Relaxed surfaces of LiRh2Zn3 (Cmmm)

Miller indices refer to the conventional cell with roughly a = 4.2 Å, b = 12.9 Å, c = 3.1 Å. A slab's termination, or an adsorbate's site, needn't be the most stable one. Unless it was free, the lattice is the bulk crystal's, which may come from another functional.

A (110) slab (8 Li, 16 Rh and 24 Zn atoms), relaxed in r2SCAN:
48
Lattice="6.0534 0 0 0 6.6944 0 0 0 30.1962" pbc="T T F"
Li 4.626 2.118 6.608
Zn 1.581 4.417 7.976
Zn 4.605 4.458 8.03
Rh 3.089 2.529 8.647
Zn 1.578 0.52 8.671
Rh 0.072 2.531 8.651
Zn 4.608 0.516 8.788
Rh 0.085 5.465 9.765
Rh 3.074 5.468 9.764
Zn 1.582 3.431 10.504
Zn 4.604 3.422 10.494
Li 0.082 1.23 10.948
Li 3.078 1.229 10.946
Zn 1.58 5.874 11.823
Zn 4.606 5.877 11.803
Rh 0.063 3.864 12.512
Rh 3.097 3.864 12.514
Zn 1.58 1.934 13.037
Zn 4.606 1.929 13.03
Rh 0.065 0.05 13.707
Rh 3.094 0.049 13.708
Zn 1.579 4.731 14.405
Zn 4.607 4.732 14.405
Li 0.067 2.606 15.075
Li 3.093 2.606 15.075
Zn 1.579 0.48 15.744
Zn 4.607 0.482 15.745
Rh 0.068 5.163 16.442
Rh 3.092 5.163 16.442
Zn 1.58 3.283 17.119
Zn 4.607 3.279 17.112
Rh 0.07 1.349 17.638
Rh 3.09 1.349 17.636
Zn 1.58 6.03 18.347
Zn 4.607 6.034 18.327
Li 0.051 3.983 19.201
Li 3.109 3.984 19.203
Zn 4.604 1.782 19.646
Zn 1.582 1.791 19.656
Rh 0.048 6.442 20.385
Rh 3.112 6.439 20.386
Zn 1.578 4.697 21.362
Rh 0.061 2.681 21.499
Rh 3.097 2.684 21.502
Zn 4.608 4.693 21.479
Zn 1.581 0.755 22.119
Zn 4.606 0.796 22.173
Li 1.56 3.095 23.542

A (110) slab (4 Li, 8 Rh and 12 Zn atoms), relaxed in r2SCAN with the first 10 atoms held:
24
Lattice="3.0267 0 0 0 6.6944 0 0 0 29.502" pbc="T T F"
Rh 0 3.853 11.798
Zn 1.513 1.95 12.422
Rh 0 0.046 13.046
Zn 1.513 4.716 13.71
Li 0 2.6 14.404
Zn 1.513 0.483 15.098
Rh 0 5.153 15.762
Zn 1.513 3.25 16.386
Rh 0 1.346 17.01
Zn 1.513 6.016 17.674
Zn 1.513 4.419 7.313
Rh 0 2.53 8.004
Zn 1.513 0.528 8.067
Rh 0 5.469 9.063
Zn 1.513 3.416 9.808
Li 0 1.244 10.298
Zn 1.513 5.873 11.134
Li 0 3.913 18.363
Zn 1.513 1.801 19.021
Rh 0 6.462 19.756
Zn 1.513 4.574 20.352
Rh 0 2.674 20.87
Zn 1.513 0.782 21.566
Li 0 4.894 22.364

A (010) slab (2 Li, 4 Rh and 6 Zn atoms), relaxed in r2SCAN:
12
Lattice="3.0267 0 0 0 4.1717 0 0 0 25.1567" pbc="T T F"
Zn 1.513 0 7.094
Rh 0 2.086 7.431
Li 0 0 9.364
Zn 1.513 2.086 9.396
Rh 0 2.086 11.396
Zn 1.513 0 11.625
Zn 1.513 2.086 13.532
Rh 0 0 13.761
Zn 1.513 0 15.761
Li 0 2.086 15.793
Rh 0 0 17.726
Zn 1.513 2.086 18.062

A (100) slab (5 Li, 10 Rh and 15 Zn atoms), relaxed in r2SCAN:
30
Lattice="3.0267 0 0 0 12.7224 0 0 0 22.6834" pbc="T T F"
Zn 1.513 6.361 6.722
Li 0 0 7.157
Zn 1.513 2.476 7.194
Zn 1.513 10.247 7.194
Rh 0 4.469 7.322
Rh 0 8.254 7.322
Li 0 6.361 9.122
Rh 0 1.998 9.198
Rh 0 10.724 9.198
Zn 1.513 0 9.273
Zn 1.513 4.165 9.314
Zn 1.513 8.557 9.314
Li 0 0 11.342
Zn 1.513 2.218 11.342
Rh 0 4.347 11.342
Zn 1.513 6.361 11.342
Rh 0 8.375 11.342
Zn 1.513 10.505 11.342
Zn 1.513 0 13.41
Zn 1.513 4.165 13.369
Zn 1.513 8.557 13.369
Rh 0 1.998 13.485
Rh 0 10.724 13.485
Li 0 6.361 13.562
Rh 0 4.469 15.361
Rh 0 8.254 15.361
Li 0 0 15.526
Zn 1.513 2.476 15.489
Zn 1.513 10.247 15.489
Zn 1.513 6.361 15.961

A (131) slab (5 Li, 10 Rh and 15 Zn atoms), relaxed in r2SCAN:
30
Lattice="5.154 0 0 0.0891 7.3463 0 0 0 22.9424" pbc="T T F"
Li 1.741 4.975 6.775
Zn 0.85 2.343 7.188
Zn 4.32 4.91 7.185
Zn 2.516 0.153 7.265
Rh 5.164 7.285 7.318
Rh 3.464 2.559 7.419
Zn 2.425 3.722 9.309
Li 5.028 3.686 9.335
Rh 3.386 6.019 9.259
Zn 4.203 1.137 9.376
Rh 1.63 1.321 9.429
Zn 0.832 6.191 9.385
Rh 1.57 4.805 11.4
Zn 2.521 7.233 11.42
Rh 5.005 0.084 11.543
Zn 0.71 2.445 11.471
Li 3.287 2.445 11.471
Zn 4.143 5.002 11.522
Rh 4.945 3.569 13.514
Li 1.547 1.204 13.608
Zn 4.15 1.167 13.634
Zn 2.372 3.752 13.566
Zn 0.678 6.044 13.557
Rh 3.278 6.217 13.683
Rh 3.111 2.33 15.523
Rh 1.5 4.95 15.624
Zn 4.059 4.736 15.678
Zn 0.571 2.546 15.754
Zn 2.344 7.326 15.757
Li 4.923 7.26 16.168
